Relaxed surfaces of Rh (Fm-3m)

Miller indices refer to the conventional cell with roughly a = 3.8 Å. A slab's termination, or an adsorbate's site, needn't be the most stable one. Unless it was free, the lattice is the bulk crystal's, which may come from another functional.

A (111) slab with CO added as an adsorbate (CORh28), relaxed in RPBE with the first 14 atoms held:
30
Lattice="-1.3623 7.0787 0 -6.8115 2.3596 0 0 0 21.0138" pbc="T T F"
Rh 0 0 5.977
Rh -4.087 2.36 5.977
Rh -1.362 2.36 5.977
Rh -5.449 4.719 5.977
Rh -2.725 4.719 5.977
Rh -6.811 7.079 5.977
Rh -4.087 7.079 5.977
Rh -2.725 1.573 8.165
Rh -6.811 3.933 8.165
Rh -4.087 3.933 8.165
Rh -1.362 3.933 8.165
Rh -5.449 6.292 8.165
Rh -2.725 6.292 8.165
Rh -6.811 8.652 8.165
Rh -5.449 3.147 10.342
Rh -2.724 3.146 10.342
Rh -6.808 5.503 10.346
Rh -4.085 5.506 10.342
Rh -1.365 5.505 10.346
Rh -5.448 7.869 10.346
Rh -1.362 0.787 10.353
Rh -4.121 2.373 12.526
Rh -5.419 4.744 12.526
Rh -2.717 4.683 12.526
Rh -6.81 7.079 12.54
Rh -1.36 2.378 12.61
Rh -4.102 7.072 12.61
Rh -8.158 9.428 12.61
C -1.361 0.787 13.976
O -1.362 0.787 15.17

A (111) slab with CO added as an adsorbate (CORh28), relaxed in RPBE with the first 14 atoms held:
30
Lattice="-1.3623 7.0787 0 -6.8115 2.3596 0 0 0 21.0138" pbc="T T F"
Rh 0 0 5.977
Rh -4.087 2.36 5.977
Rh -1.362 2.36 5.977
Rh -5.449 4.719 5.977
Rh -2.725 4.719 5.977
Rh -6.811 7.079 5.977
Rh -4.087 7.079 5.977
Rh -2.725 1.573 8.165
Rh -6.811 3.933 8.165
Rh -4.087 3.933 8.165
Rh -1.362 3.933 8.165
Rh -5.449 6.292 8.165
Rh -2.725 6.292 8.165
Rh -6.811 8.652 8.165
Rh -5.454 3.151 10.337
Rh -6.804 5.506 10.338
Rh -4.089 5.498 10.338
Rh -1.362 5.505 10.346
Rh -1.367 0.786 10.355
Rh -2.723 3.141 10.355
Rh -5.446 7.868 10.355
Rh -5.449 4.718 12.524
Rh -2.727 4.759 12.532
Rh -6.845 7.055 12.532
Rh -8.137 9.419 12.532
Rh -4.092 2.367 12.618
Rh -1.352 2.359 12.62
Rh -4.091 7.069 12.619
C -2.722 1.571 14.01
O -2.723 1.572 15.202
